Relaxed structures: Cmc21 K2Se3(100) on Pnma YF3(010)

1 cell of K2Se3(100) on 3 of YF3(010), with [001] along [101]; the film is strained by +4.9% and +0.7% in the plane and −1.3% along its normal. The learned potential PET-MAD placed the film on the substrate, for up to three pairs of terminations. DFT then relaxed up to 6 Å on each side of the interface, with the rest of the substrate held and the rest of the film rigid, and the same atoms of each slab alone.

The interface (108 F, 24 K, 36 Se and 36 Y atoms), relaxed in r2SCAN+rVV10:
204
Lattice="4.3396 6.3697 0 -8.6792 6.3697 0 0 0 57.6" pbc="T T F"
F -0.599 1.006 7.179
F -1.571 4.191 7.178
F 2.769 4.191 7.178
F -4.939 7.376 7.179
F -0.599 7.376 7.179
F -1.571 10.561 7.178
Y -1.828 2.375 8.447
F -3.891 3.318 8.403
F 0.448 3.318 8.403
Y -4.68 5.559 8.446
Y -0.341 5.559 8.446
F -6.954 6.501 8.403
F -2.614 6.501 8.403
F 1.725 6.501 8.403
Y -6.168 8.745 8.447
Y -1.828 8.745 8.447
F -3.891 9.688 8.403
Y -4.68 11.929 8.446
F -0.55 1.052 9.763
F -1.62 4.237 9.765
F 2.72 4.237 9.765
F -4.889 7.422 9.763
F -0.55 7.422 9.763
F -1.62 10.607 9.765
F -2.689 2.14 10.598
F -3.819 5.327 10.598
F 0.52 5.327 10.598
F -7.028 8.51 10.598
F -2.689 8.51 10.598
F -3.819 11.697 10.598
Y 0.273 0.836 11.89
F -0.369 3.051 11.899
Y -2.446 4.021 11.89
Y 1.893 4.021 11.89
F -6.138 6.234 11.899
F -1.799 6.234 11.899
F 2.541 6.234 11.899
Y -4.067 7.206 11.89
Y 0.272 7.206 11.89
F -4.709 9.421 11.899
F -0.369 9.421 11.899
Y -2.447 10.391 11.89
F -2.68 2.127 13.178
F -3.829 5.311 13.178
F 0.511 5.311 13.178
F -7.02 8.496 13.178
F -2.68 8.496 13.178
F -3.829 11.681 13.178
F -0.511 1.058 14.041
F -1.659 4.243 14.041
F 2.68 4.243 14.041
F -4.85 7.428 14.041
F -0.511 7.428 14.041
F -1.659 10.613 14.041
Y -1.898 2.351 15.318
F -3.97 3.319 15.318
F 0.369 3.319 15.318
Y -4.611 5.535 15.318
Y -0.272 5.535 15.318
F -6.879 6.504 15.318
F -2.539 6.504 15.318
F 1.801 6.504 15.318
Y -6.238 8.72 15.318
Y -1.898 8.72 15.318
F -3.97 9.689 15.318
Y -4.611 11.905 15.318
F -0.511 1.058 16.596
F -1.659 4.243 16.596
F 2.68 4.243 16.596
F -4.85 7.428 16.596
F -0.511 7.428 16.596
F -1.659 10.613 16.596
F -2.68 2.127 17.458
F -3.829 5.311 17.458
F 0.511 5.311 17.458
F -7.02 8.496 17.458
F -2.68 8.496 17.458
F -3.829 11.681 17.458
Y 0.272 0.834 18.736
F -0.369 3.051 18.736
Y -2.441 4.019 18.736
Y 1.898 4.019 18.736
F -6.14 6.235 18.736
F -1.801 6.235 18.736
F 2.539 6.235 18.736
Y -4.068 7.204 18.736
Y 0.272 7.204 18.736
F -4.709 9.42 18.736
F -0.369 9.42 18.736
Y -2.441 10.389 18.736
F -2.68 2.127 20.013
F -3.829 5.311 20.013
F 0.511 5.311 20.013
F -7.02 8.496 20.013
F -2.68 8.496 20.013
F -3.829 11.681 20.013
F -0.511 1.058 20.876
F -1.659 4.243 20.876
F 2.68 4.243 20.876
F -4.85 7.428 20.876
F -0.511 7.428 20.876
F -1.659 10.613 20.876
F -3.967 3.322 22.14
F 0.375 3.315 22.141
F -2.54 6.501 22.146
Y -1.891 8.718 22.129
Y -1.892 2.37 22.173
Y -4.606 5.537 22.161
Y -0.27 5.512 22.153
F -6.87 6.515 22.172
F 1.794 6.521 22.162
Y -6.221 8.737 22.17
F -3.953 9.699 22.156
Y -4.628 11.914 22.15
F -0.511 1.065 23.435
F 2.697 4.254 23.447
F -4.803 7.436 23.417
F -0.515 7.402 23.403
F -1.627 10.582 23.443
F -1.642 4.245 23.466
F -3.779 11.684 24.247
F -2.737 2.167 24.302
F -3.785 5.299 24.32
F 0.563 5.293 24.292
F -7.015 8.545 24.301
F -2.622 8.468 24.298
Y 0.367 0.828 25.532
F -6.049 6.285 25.478
Y -4.005 7.197 25.548
Y 0.274 7.157 25.486
F -4.713 9.413 25.504
Y -2.499 10.376 25.537
F -0.45 3.021 25.592
F 2.688 6.197 25.614
Y -2.515 3.984 25.723
Y 1.885 4.027 25.704
F -1.791 6.234 25.68
F -0.433 9.457 25.732
F -3.547 11.798 26.825
F -3.924 5.495 26.939
F 0.579 5.498 26.863
F 1.503 8.281 26.851
F -7.14 8.484 26.897
F -2.771 8.575 26.928
Se -1.745 3.622 28.504
Se -5.625 10.269 28.502
K 1.621 6.872 29.233
Se -4.17 11.788 29.603
K -3.265 8.534 29.68
K -4.378 4.736 29.884
Se -1.184 5.412 29.941
K 0.792 2.441 30.043
Se -0.684 8.418 31.707
Se 3.603 5.452 31.782
Se -5.554 7.27 31.766
Se -1.351 4.219 31.97
K 0.15 1.641 33.604
Se -3.846 2.97 33.603
K 0.816 5.965 33.602
K -2.877 6.521 33.602
Se -5.277 8.815 33.605
K -2.396 10.97 33.601
Se -1.334 4.195 35.49
Se 3.598 5.317 35.491
Se -5.663 7.371 35.478
Se -0.746 8.506 35.476
K 1.462 3.336 37.363
K -4.189 4.825 37.366
Se -0.937 5.63 37.367
Se -8.186 6.155 37.365
K 1.944 7.785 37.362
K -3.524 9.149 37.364
Se -1.324 4.186 39.24
Se 3.594 5.321 39.238
Se -5.673 7.38 39.252
Se -0.742 8.501 39.252
K 0.15 1.641 41.128
Se -3.846 2.97 41.127
K 0.816 5.965 41.125
K -2.877 6.521 41.125
Se -5.277 8.815 41.129
K -2.396 10.97 41.124
Se -1.334 4.195 43.014
Se 3.598 5.317 43.014
Se -5.663 7.371 43.001
Se -0.746 8.506 42.999
K 1.462 3.336 44.887
K -4.189 4.825 44.889
Se -0.937 5.63 44.891
Se -8.186 6.155 44.888
K 1.944 7.785 44.886
K -3.524 9.149 44.887
Se -5.656 7.373 46.686
Se -0.73 8.489 46.716
Se -1.365 4.173 46.769
Se -5.037 11.629 46.785
K 0.12 1.614 48.443
K 0.812 5.924 48.432
Se -5.448 8.674 48.681
Se 0.479 9.127 48.679
K -3.118 6.383 48.824
K -2.437 10.608 48.887
Se -6.057 7.202 50.407
Se -0.661 8.042 50.429

The strained slab of Cmc21 K2Se3(100) alone (24 K and 36 Se atoms), relaxed in r2SCAN+rVV10:
60
Lattice="4.3396 6.3697 0 -8.6792 6.3697 0 0 0 35.84" pbc="T T F"
Se -1.612 4.042 6.787
Se -4.926 11.282 6.759
K 1.986 7.457 8.265
K 1.304 3.245 8.365
Se -1.022 5.519 8.515
Se -8.121 5.978 8.512
K -4.126 4.815 8.746
K -3.445 9.141 8.74
Se -5.629 7.377 10.415
Se -0.627 8.452 10.398
Se -1.228 4.193 10.497
Se -5.01 11.704 10.464
K 0.233 1.678 12.28
Se -3.764 3.007 12.279
K 0.898 6.002 12.278
K -2.795 6.558 12.278
Se -5.194 8.852 12.281
K -2.313 11.007 12.277
Se -1.251 4.232 14.166
Se -5.581 7.408 14.154
Se -0.663 8.543 14.152
Se -4.999 11.723 14.167
K 1.545 3.373 16.039
K -4.107 4.863 16.042
Se -0.855 5.668 16.043
Se -8.104 6.192 16.041
K 2.026 7.822 16.038
K -3.442 9.187 16.04
Se -1.241 4.223 17.916
Se -5.591 7.417 17.928
Se -0.66 8.539 17.928
Se -5.003 11.728 17.914
K 0.233 1.678 19.804
Se -3.764 3.007 19.803
K 0.898 6.002 19.801
K -2.795 6.558 19.801
Se -5.194 8.852 19.805
K -2.313 11.007 19.8
Se -1.251 4.232 21.69
Se -5.581 7.408 21.677
Se -0.663 8.543 21.675
Se -4.999 11.723 21.69
K 1.545 3.373 23.563
K -4.107 4.863 23.565
Se -0.855 5.668 23.567
Se -8.104 6.192 23.564
K 2.026 7.822 23.562
K -3.442 9.187 23.563
Se -1.283 4.21 25.445
Se -5.573 7.41 25.362
Se -0.648 8.526 25.392
Se -4.954 11.666 25.461
K 0.202 1.651 27.119
K 0.895 5.961 27.108
Se -3.778 2.794 27.355
Se -5.366 8.711 27.357
K -3.036 6.42 27.5
K -2.354 10.645 27.563
Se -5.974 7.239 29.083
Se -0.579 8.079 29.105
